Relaxed structures: I4/mmm Ba2ZrS4(110) on P63/mmc MoSe2(0001)

2 cells of Ba2ZrS4(110) on 12 of MoSe2(0001), with [1-11] along [5-4-10]; the film is strained by +3.3% and −0.3% in the plane and −1.3% along its normal. The learned potential PET-MAD placed the film on the substrate, for up to three pairs of terminations. DFT then relaxed up to 6 Å on each side of the interface, with the rest of the substrate held and the rest of the film rigid, and the same atoms of each slab alone.

The strained slab of I4/mmm Ba2ZrS4(110) alone (28 Ba, 56 S and 14 Zr atoms), relaxed in r2SCAN+rVV10:
98
Lattice="-1.655 8.5995 0 -13.2399 0 0 0 0 38.4" pbc="T T F"
S -11.166 2.734 7.321
S -5.372 7.03 7.321
Zr -12.669 1.606 8.765
Zr -6.877 5.903 8.765
S -1.324 3.27 8.928
S -5.82 3.604 8.908
S -8.767 7.572 8.93
S -13.263 7.909 8.911
Ba -3.993 1.103 9.062
Ba -8.763 1.594 9.065
Ba -11.44 5.405 9.064
Ba -2.971 5.892 9.065
S -1.267 0.199 10.332
S -8.715 4.499 10.332
S -11.597 2.402 10.751
S -5.8 6.695 10.751
S -4.069 1.375 12.313
S -8.48 1.475 12.319
Ba -1.04 3.164 12.326
Zr -9.955 3.61 12.253
Ba -5.891 3.867 12.308
S -11.513 5.68 12.315
S -2.684 5.775 12.32
Ba -8.482 7.468 12.326
Zr -4.16 7.906 12.252
Ba -13.332 8.173 12.309
S -1.099 0.353 14.01
S -11.445 2.507 14.01
S -8.547 4.653 14.01
S -5.653 6.807 14.01
Ba -3.849 1.102 15.742
Zr -12.892 1.433 15.741
Ba -8.699 1.761 15.74
S -1.173 3.517 15.742
S -5.587 3.644 15.741
Ba -11.296 5.402 15.742
Zr -7.099 5.733 15.741
Ba -2.907 6.061 15.74
S -8.62 7.817 15.742
S -13.035 7.944 15.741
S -1.101 0.357 17.472
S -11.443 2.503 17.472
S -8.549 4.657 17.472
S -5.651 6.803 17.472
S -4.069 1.367 19.204
S -8.484 1.494 19.203
Ba -0.952 3.252 19.204
Zr -9.995 3.583 19.203
Ba -5.803 3.911 19.202
S -11.516 5.667 19.204
S -2.691 5.794 19.203
Ba -8.4 7.552 19.204
Zr -4.203 7.883 19.203
Ba -13.25 8.21 19.202
S -1.099 0.353 20.934
S -11.445 2.507 20.934
S -8.547 4.653 20.934
S -5.653 6.807 20.934
Ba -3.849 1.102 22.666
Zr -12.892 1.433 22.665
Ba -8.699 1.761 22.664
S -1.173 3.517 22.666
S -5.587 3.644 22.665
Ba -11.296 5.402 22.666
Zr -7.099 5.733 22.665
Ba -2.907 6.061 22.664
S -8.62 7.817 22.666
S -13.035 7.944 22.665
S -1.101 0.357 24.396
S -11.443 2.503 24.396
S -8.549 4.657 24.396
S -5.651 6.803 24.396
S -4.072 1.374 26.105
S -8.473 1.479 26.087
Ba -1.023 3.178 26.072
Ba -5.882 3.869 26.084
S -11.52 5.674 26.105
S -2.68 5.779 26.087
Ba -8.47 7.478 26.072
Ba -13.329 8.169 26.084
Zr -9.948 3.61 26.154
Zr -4.156 7.91 26.154
S -11.593 2.379 27.644
S -5.8 6.678 27.644
S -1.258 0.205 28.073
S -8.706 4.505 28.073
Ba -3.992 1.098 29.348
Ba -8.753 1.6 29.339
Ba -11.44 5.398 29.348
Ba -2.961 5.899 29.339
S -1.304 3.283 29.494
S -5.824 3.604 29.527
S -8.751 7.583 29.494
S -13.271 7.904 29.527
Zr -12.675 1.594 29.626
Zr -6.883 5.894 29.626
S -11.167 2.719 31.088
S -5.374 7.018 31.088
